Relaxed structures: Pnma BaCu2S2(100) on Fm-3m MgS(100)

3 cells of BaCu2S2(100) on 9 of MgS(100), with [011] along [011]; the film is strained by +1.7% and −4.2% in the plane and +1.6% along its normal. The learned potential PET-MAD placed the film on the substrate, for up to three pairs of terminations. DFT then relaxed up to 6 Å on each side of the interface, with the rest of the substrate held and the rest of the film rigid, and the same atoms of each slab alone.

The interface (30 Ba, 60 Cu, 63 Mg and 123 S atoms), relaxed in r2SCAN+rVV10:
276
Lattice="-10.9889 0 0 -3.6629 -10.9889 0 0 0 56" pbc="T T F"
S -12.822 -9.161 7.556
S -9.159 -9.161 7.556
S -5.496 -9.161 7.556
S -9.159 -5.498 7.556
S -5.496 -5.498 7.556
S -1.833 -5.498 7.556
S -9.159 -1.835 7.556
S -5.496 -1.835 7.556
S -1.833 -1.835 7.556
Mg -10.992 -7.327 7.74
Mg -7.329 -7.327 7.74
Mg -3.666 -7.327 7.74
Mg -10.992 -3.664 7.74
Mg -7.329 -3.664 7.74
Mg -3.666 -3.664 7.74
Mg -7.329 -0.001 7.74
Mg -3.666 -0.001 7.74
Mg -0.003 -0.001 7.74
Mg -12.82 -9.158 10.168
Mg -9.158 -9.158 10.168
Mg -5.495 -9.158 10.168
S -10.989 -7.329 10.247
S -7.327 -7.329 10.247
S -3.664 -7.329 10.247
Mg -9.158 -5.495 10.168
Mg -5.495 -5.495 10.168
Mg -1.832 -5.495 10.168
S -10.989 -3.666 10.247
S -7.327 -3.666 10.247
S -3.664 -3.666 10.247
Mg -9.158 -1.832 10.168
Mg -5.495 -1.832 10.168
Mg -1.832 -1.832 10.168
S -7.327 -0.003 10.247
S -3.664 -0.003 10.247
S -0.001 -0.003 10.247
S -12.82 -9.157 12.811
S -9.157 -9.157 12.811
S -5.494 -9.157 12.811
Mg -10.989 -7.326 12.811
Mg -7.326 -7.326 12.811
Mg -3.663 -7.326 12.811
S -9.157 -5.494 12.811
S -5.494 -5.494 12.811
S -1.831 -5.494 12.811
Mg -10.989 -3.663 12.811
Mg -7.326 -3.663 12.811
Mg -3.663 -3.663 12.811
S -9.157 -1.831 12.811
S -5.494 -1.831 12.811
S -1.831 -1.831 12.811
Mg -7.326 0 12.811
Mg -3.663 0 12.811
Mg 0 0 12.811
Mg -12.82 -9.157 15.401
Mg -9.157 -9.157 15.401
Mg -5.494 -9.157 15.401
S -10.989 -7.326 15.401
S -7.326 -7.326 15.401
S -3.663 -7.326 15.401
Mg -9.157 -5.494 15.401
Mg -5.494 -5.494 15.401
Mg -1.831 -5.494 15.401
S -10.989 -3.663 15.401
S -7.326 -3.663 15.401
S -3.663 -3.663 15.401
Mg -9.157 -1.831 15.401
Mg -5.494 -1.831 15.401
Mg -1.831 -1.831 15.401
S -7.326 0 15.401
S -3.663 0 15.401
S 0 0 15.401
S -12.82 -9.157 17.992
S -9.157 -9.157 17.992
S -5.494 -9.157 17.992
Mg -10.989 -7.326 17.992
Mg -7.326 -7.326 17.992
Mg -3.663 -7.326 17.992
S -9.157 -5.494 17.992
S -5.494 -5.494 17.992
S -1.831 -5.494 17.992
Mg -10.989 -3.663 17.992
Mg -7.326 -3.663 17.992
Mg -3.663 -3.663 17.992
S -9.157 -1.831 17.992
S -5.494 -1.831 17.992
S -1.831 -1.831 17.992
Mg -7.326 0 17.992
Mg -3.663 0 17.992
Mg 0 0 17.992
S -3.676 -10.975 20.534
S -3.678 -7.311 20.488
S -3.666 -3.656 20.529
S -10.982 -10.983 20.593
S -7.316 -10.988 20.593
Mg -5.499 -9.17 20.596
Mg -12.774 -9.123 20.598
S -7.298 -7.355 20.606
S -10.988 -7.317 20.612
Mg -12.748 -5.476 20.608
Mg -5.516 -5.491 20.606
S -7.312 -3.685 20.587
S -10.982 -3.647 20.648
Mg -9.146 -1.853 20.618
Mg -5.517 -1.82 20.632
Mg -1.808 -1.846 20.611
Mg -9.191 -9.13 20.673
Mg -9.189 -5.516 20.674
Mg -3.659 -7.259 22.864
Mg -14.545 -10.983 22.969
Mg -3.73 -3.623 22.957
Mg -7.38 -10.981 23.086
Mg -7.329 -7.347 23.132
Mg -7.332 -3.678 23.125
Mg -10.998 -10.973 23.166
S -12.883 -9.108 23.17
S -9.087 -5.55 23.25
S -1.895 -5.433 23.21
S -9.116 -1.795 23.173
S -9.143 -9.192 23.309
S -5.453 -5.514 23.309
S -5.499 -1.855 23.282
S -1.863 -1.798 23.279
S -5.425 -9.167 23.392
Mg -10.82 -3.694 23.445
Mg -10.989 -7.354 23.646
S -10.54 -3.7 26.023
Ba -3.49 -8.466 26.103
S -11.6 -7.416 26.094
Ba -2.287 -4.842 26.236
Ba -1.148 -1.133 26.231
S -9.409 -0.019 26.518
Cu -10.112 -5.816 26.574
Cu -11.424 -9.543 26.714
Cu -9.024 -2.194 26.676
Cu -6.598 -7.34 27.521
Cu -5.39 -3.702 27.511
Cu -4.135 -0.006 27.517
S -6.052 -9.556 27.638
S -4.845 -5.917 27.661
S -3.652 -2.254 27.656
S -9.83 -10.234 28.093
S -8.634 -6.54 28.071
S -7.426 -2.905 28.053
Cu -4.148 -10.26 28.714
Cu -8.264 -8.733 28.743
Cu -5.81 -1.446 28.745
Cu -3.005 -6.592 28.818
Cu -7.041 -5.087 28.767
Cu -1.794 -2.926 28.816
S -12.526 -5.049 29.437
S -13.75 -8.694 29.464
S -11.337 -1.387 29.469
Ba -8.504 -0.355 29.92
Ba -10.934 -7.679 29.985
Ba -9.716 -4.01 30.002
Ba -5.546 -7.672 30.474
Ba -4.333 -3.994 30.484
Ba -3.104 -0.318 30.469
S -8.264 -8.73 31.141
S -7.04 -5.074 31.144
S -5.824 -1.408 31.136
Cu -13.818 -8.709 31.82
Cu -12.597 -5.046 31.82
Cu -11.376 -1.383 31.82
Cu -9.603 -10.312 32.082
Cu -8.382 -6.649 32.082
Cu -7.161 -2.986 32.082
S -4.647 -10.088 32.427
S -3.426 -6.425 32.427
S -2.205 -2.762 32.427
S -11.73 -9.486 32.751
S -10.51 -5.823 32.751
S -9.289 -2.16 32.751
Cu -6.776 -9.261 33.092
Cu -5.555 -5.598 33.092
Cu -4.334 -1.935 33.092
Cu -13.545 -10.862 33.356
Cu -12.324 -7.199 33.356
Cu -11.103 -3.536 33.356
S -8.127 -10.846 34.081
S -6.906 -7.183 34.081
S -5.685 -3.52 34.081
Ba -9.65 -8.239 34.842
Ba -8.429 -4.576 34.842
Ba -7.208 -0.913 34.842
Ba -4.154 -8.237 34.999
Ba -2.933 -4.574 34.999
Ba -1.712 -0.911 34.999
S -13.62 -10.843 35.761
S -12.399 -7.18 35.761
S -11.178 -3.517 35.761
Cu -8.051 -10.861 36.485
Cu -6.83 -7.198 36.485
Cu -5.609 -3.535 36.485
Cu -12.267 -9.258 36.75
Cu -11.046 -5.595 36.75
Cu -9.825 -1.933 36.75
S -6.236 -9.482 37.092
S -5.015 -5.819 37.092
S -3.794 -2.157 37.092
S -10.141 -10.09 37.414
S -8.92 -6.427 37.414
S -7.699 -2.764 37.414
Cu -4.109 -10.315 37.758
Cu -2.888 -6.652 37.758
Cu -1.667 -2.989 37.758
Cu -8.325 -8.711 38.022
Cu -7.104 -5.048 38.022
Cu -5.883 -1.386 38.022
S -13.744 -8.73 38.747
S -12.523 -5.067 38.747
S -11.302 -1.404 38.747
Ba -10.999 -7.671 39.511
Ba -9.778 -4.008 39.511
Ba -8.557 -0.345 39.511
Ba -5.505 -7.672 39.662
Ba -4.284 -4.009 39.662
Ba -3.063 -0.346 39.662
S -8.249 -8.729 40.426
S -7.028 -5.066 40.426
S -5.807 -1.403 40.426
Cu -13.818 -8.709 41.152
Cu -12.597 -5.046 41.152
Cu -11.376 -1.383 41.152
Cu -9.603 -10.312 41.414
Cu -8.382 -6.649 41.414
Cu -7.161 -2.986 41.414
S -4.647 -10.088 41.759
S -3.426 -6.425 41.759
S -2.205 -2.762 41.759
S -11.73 -9.486 42.083
S -10.51 -5.823 42.083
S -9.289 -2.16 42.083
Cu -6.776 -9.261 42.424
Cu -5.555 -5.598 42.424
Cu -4.334 -1.935 42.424
Cu -13.545 -10.862 42.688
Cu -12.324 -7.199 42.688
Cu -11.103 -3.536 42.688
S -8.154 -10.829 43.373
S -6.933 -7.167 43.373
S -5.712 -3.503 43.373
Ba -9.669 -8.241 44.093
Ba -8.448 -4.578 44.093
Ba -7.227 -0.915 44.093
Ba -4.184 -8.232 44.418
Ba -2.963 -4.569 44.418
Ba -1.742 -0.906 44.418
S -13.592 -10.853 45.012
S -12.371 -7.19 45.012
S -11.15 -3.527 45.012
Cu -8.001 -10.872 45.72
Cu -6.78 -7.209 45.72
Cu -5.559 -3.546 45.72
Cu -12.461 -9.201 46.072
Cu -11.24 -5.538 46.072
Cu -10.019 -1.875 46.072
S -6.412 -9.398 46.418
S -5.191 -5.735 46.418
S -3.97 -2.072 46.418
S -10.259 -10.01 46.92
S -9.038 -6.347 46.92
S -7.817 -2.684 46.92
Cu -8.455 -8.596 46.986
Cu -7.234 -4.933 46.986
Cu -6.013 -1.27 46.986
Cu -4.656 -10.155 47.564
Cu -3.435 -6.492 47.564
Cu -2.214 -2.829 47.564
S -3.023 -8.664 47.98
S -1.802 -5.001 47.98
S -0.581 -1.339 47.98
Ba -11.374 -7.534 48.504
Ba -10.153 -3.871 48.504
Ba -8.932 -0.208 48.504

The strained slab of Pnma BaCu2S2(100) alone (30 Ba, 60 Cu and 60 S atoms), relaxed in r2SCAN+rVV10:
150
Lattice="-10.9889 0 0 -3.6629 -10.9889 0 0 0 35.84" pbc="T T F"
Ba -3.691 -8.392 6.687
Ba -2.47 -4.728 6.695
Ba -1.25 -1.068 6.693
S -13.264 -10.925 7.199
S -12.042 -7.263 7.198
S -10.819 -3.6 7.197
Cu -11.656 -9.425 7.589
Cu -10.434 -5.762 7.587
Cu -9.213 -2.099 7.588
Cu -7.855 -10.973 8.196
S -6.066 -9.56 8.24
Cu -6.636 -7.317 8.196
S -4.847 -5.9 8.241
Cu -5.414 -3.658 8.196
S -3.631 -2.233 8.243
S -9.9 -10.191 8.732
S -8.679 -6.528 8.73
S -7.457 -2.864 8.732
Cu -3.97 -10.337 9.13
Cu -2.752 -6.675 9.133
Cu -1.54 -3.007 9.14
Cu -8.313 -8.717 9.432
Cu -7.092 -5.056 9.432
Cu -5.862 -1.395 9.43
S -13.768 -8.707 10.142
S -12.55 -5.043 10.14
S -11.327 -1.379 10.141
Ba -10.953 -7.665 10.722
Ba -9.732 -4.003 10.719
Ba -8.508 -0.342 10.72
Ba -5.47 -7.66 11.095
Ba -4.25 -3.997 11.097
Ba -3.028 -0.333 11.096
S -8.213 -8.731 11.796
S -6.993 -5.068 11.796
S -5.77 -1.405 11.796
Cu -13.785 -8.703 12.489
Cu -12.564 -5.04 12.489
Cu -11.343 -1.377 12.489
Cu -9.57 -10.307 12.751
Cu -8.349 -6.644 12.751
Cu -7.128 -2.981 12.751
S -4.614 -10.082 13.096
S -3.393 -6.42 13.096
S -2.172 -2.756 13.096
S -11.698 -9.481 13.42
S -10.477 -5.818 13.42
S -9.256 -2.155 13.42
Cu -6.743 -9.256 13.761
Cu -5.522 -5.593 13.761
Cu -4.301 -1.93 13.761
Cu -13.512 -10.857 14.025
Cu -12.291 -7.194 14.025
Cu -11.07 -3.531 14.025
S -8.094 -10.84 14.749
S -6.873 -7.177 14.749
S -5.652 -3.514 14.749
Ba -9.617 -8.234 15.511
Ba -8.396 -4.571 15.511
Ba -7.175 -0.908 15.511
Ba -4.121 -8.231 15.668
Ba -2.9 -4.568 15.668
Ba -1.679 -0.905 15.668
S -13.587 -10.837 16.43
S -12.366 -7.174 16.43
S -11.145 -3.511 16.43
Cu -8.018 -10.856 17.154
Cu -6.797 -7.193 17.154
Cu -5.576 -3.53 17.154
Cu -12.235 -9.253 17.419
Cu -11.014 -5.59 17.419
Cu -9.793 -1.927 17.419
S -6.203 -9.477 17.761
S -4.982 -5.814 17.761
S -3.761 -2.151 17.761
S -10.108 -10.084 18.082
S -8.887 -6.421 18.082
S -7.666 -2.758 18.082
Cu -4.076 -10.31 18.427
Cu -2.855 -6.647 18.427
Cu -1.634 -2.984 18.427
Cu -8.292 -8.706 18.691
Cu -7.071 -5.043 18.691
Cu -5.85 -1.38 18.691
S -13.711 -8.724 19.416
S -12.49 -5.061 19.416
S -11.269 -1.398 19.416
Ba -10.966 -7.666 20.18
Ba -9.745 -4.003 20.18
Ba -8.524 -0.34 20.18
Ba -5.472 -7.666 20.331
Ba -4.251 -4.003 20.331
Ba -3.03 -0.34 20.331
S -8.216 -8.724 21.095
S -6.995 -5.061 21.095
S -5.774 -1.398 21.095
Cu -13.785 -8.703 21.821
Cu -12.564 -5.04 21.821
Cu -11.343 -1.377 21.821
Cu -9.57 -10.307 22.083
Cu -8.349 -6.644 22.083
Cu -7.128 -2.981 22.083
S -4.614 -10.082 22.428
S -3.393 -6.42 22.428
S -2.172 -2.756 22.428
S -11.698 -9.481 22.752
S -10.477 -5.818 22.752
S -9.256 -2.155 22.752
Cu -6.743 -9.256 23.093
Cu -5.522 -5.593 23.093
Cu -4.301 -1.93 23.093
Cu -13.512 -10.857 23.357
Cu -12.291 -7.194 23.357
Cu -11.07 -3.531 23.357
S -8.121 -10.824 24.041
S -6.9 -7.161 24.041
S -5.679 -3.498 24.041
Ba -9.636 -8.235 24.761
Ba -8.415 -4.572 24.761
Ba -7.194 -0.909 24.761
Ba -4.151 -8.226 25.087
Ba -2.93 -4.563 25.087
Ba -1.709 -0.9 25.087
S -13.56 -10.847 25.681
S -12.338 -7.184 25.681
S -11.118 -3.521 25.681
Cu -7.968 -10.867 26.389
Cu -6.747 -7.204 26.389
Cu -5.526 -3.541 26.389
Cu -12.428 -9.195 26.741
Cu -11.207 -5.532 26.741
Cu -9.986 -1.869 26.741
S -6.38 -9.392 27.087
S -5.159 -5.729 27.087
S -3.938 -2.066 27.087
S -10.226 -10.004 27.589
S -9.005 -6.341 27.589
S -7.784 -2.678 27.589
Cu -8.422 -8.59 27.655
Cu -7.202 -4.927 27.655
Cu -5.981 -1.264 27.655
Cu -4.623 -10.149 28.233
Cu -3.402 -6.486 28.233
Cu -2.181 -2.823 28.233
S -2.99 -8.659 28.649
S -1.769 -4.996 28.649
S -0.548 -1.333 28.649
Ba -11.341 -7.528 29.173
Ba -10.12 -3.865 29.173
Ba -8.899 -0.202 29.173
